Relaxed structures from a DFT study of the bcc W(110) / about 10 Å of melt-quenched W2N / bcc W(110) junction

They can include metastable forms and reference structures, such as a clean host or a free molecule. Learned potentials proposed many of the starting structures, and made any amorphous part.

One of the parted halves (N19W104), relaxed in r2SCAN with the first 24 atoms held:
123
Lattice="8.9633 0 0 -4.4816 9.507 0 0 0 44" pbc="T T F"
W 1.418 0.764 34.429
W 5.9 0.764 34.429
W -0.823 2.349 34.429
W 3.659 2.349 34.429
W 1.418 3.933 34.429
W 5.9 3.933 34.429
W -0.823 5.518 34.429
W 3.659 5.518 34.429
W -3.063 7.102 34.429
W 1.418 7.102 34.429
W -0.823 8.687 34.429
W 3.659 8.687 34.429
W 3.659 0.764 36.67
W 8.141 0.764 36.67
W 1.418 2.349 36.67
W 5.9 2.349 36.67
W -0.823 3.933 36.67
W 3.659 3.933 36.67
W 1.418 5.518 36.67
W 5.9 5.518 36.67
W -0.823 7.102 36.67
W 3.659 7.102 36.67
W -3.063 8.687 36.67
W 1.418 8.687 36.67
N 4.564 7.108 16.875
W -1.847 4.78 17.08
N -0.021 4.199 17.38
N -1.907 8.792 17.405
W 5.768 2.905 17.961
W -2.589 7.076 18.041
W 3.96 8.564 17.96
W 2.146 1.039 18.144
N 4.314 1.265 18.06
W 4.137 5.58 18.051
W -0.523 2.443 18.297
W 1.815 4.294 18.306
W 6.158 0.406 18.702
W -0.505 8.484 18.882
W -0.33 5.582 19.156
W 2.083 7.23 19.263
W 3.677 2.771 19.466
N 0.7 1.451 19.575
W 5.967 4.768 19.774
W 4.867 7.363 20.237
W 8.267 0.209 20.453
W 1.009 3.35 20.497
W 2.127 0.485 20.683
W 6.226 2.088 20.803
W 3.221 5.194 20.812
W -1.507 7.447 20.976
N -0.201 4.906 21.095
N 1.846 6.69 21.264
W 1.12 8.719 21.328
N 6.145 3.957 21.641
N -0.695 2.19 21.685
W 3.605 2.466 22.122
N 5.217 1.046 22.346
W 5.632 5.741 22.405
N -0.253 7.656 22.523
W 1.05 5.315 22.68
W 3.134 7.27 22.762
W -3.712 8.703 22.826
W 7.339 0.668 22.879
W -1.222 3.89 22.893
W 0.935 1.967 22.954
W 3.372 0.001 23.092
N 2.005 3.605 23.328
W 3.655 4.696 23.616
N -2.082 5.605 24.019
N 4.585 2.911 24.078
W 0.913 7.858 24.13
N -2.438 8.499 24.357
W 5.477 1.083 24.667
W 7.802 2.345 24.988
W 5.426 6.821 25.089
W 5.875 4.096 25.208
W 1.275 3.695 25.311
W -0.546 5.619 25.276
W 3.379 8.814 25.303
W 1.225 0.622 25.352
W 3.372 2.173 25.535
W 2.518 6.201 25.475
W -0.978 8.562 25.715
N 0.61 7.072 26.209
N 6.696 0.768 26.322
N 4.291 5.626 26.384
N 0.092 2.347 26.502
W 5.791 2.296 27.517
W 1.425 8.691 27.548
W -0.862 3.916 27.579
W 3.622 4.023 27.572
W 8.23 0.767 27.742
W 5.943 5.514 27.68
W 3.676 7.166 27.737
W -3.095 8.652 27.731
W 3.609 0.736 27.751
W 1.319 5.513 27.755
W -0.884 7.049 27.831
W 1.528 2.374 27.863
W 5.907 0.764 29.889
W -0.835 2.36 29.93
W 3.69 2.363 29.941
W 5.89 3.921 29.88
W 3.653 5.52 29.934
W 1.419 7.119 29.945
W 1.428 0.752 29.994
W 1.416 3.944 29.969
W -0.842 5.493 29.965
W -3.083 7.089 29.959
W -0.821 8.683 29.97
W 3.644 8.703 29.961
W 3.669 0.77 32.186
W 8.135 0.766 32.184
W 1.421 2.348 32.195
W 5.905 2.35 32.17
W -0.83 3.931 32.18
W 3.663 3.933 32.174
W 1.421 5.525 32.191
W 5.894 5.51 32.182
W -0.822 7.101 32.188
W 3.657 7.101 32.188
W -3.063 8.681 32.192
W 1.417 8.694 32.182
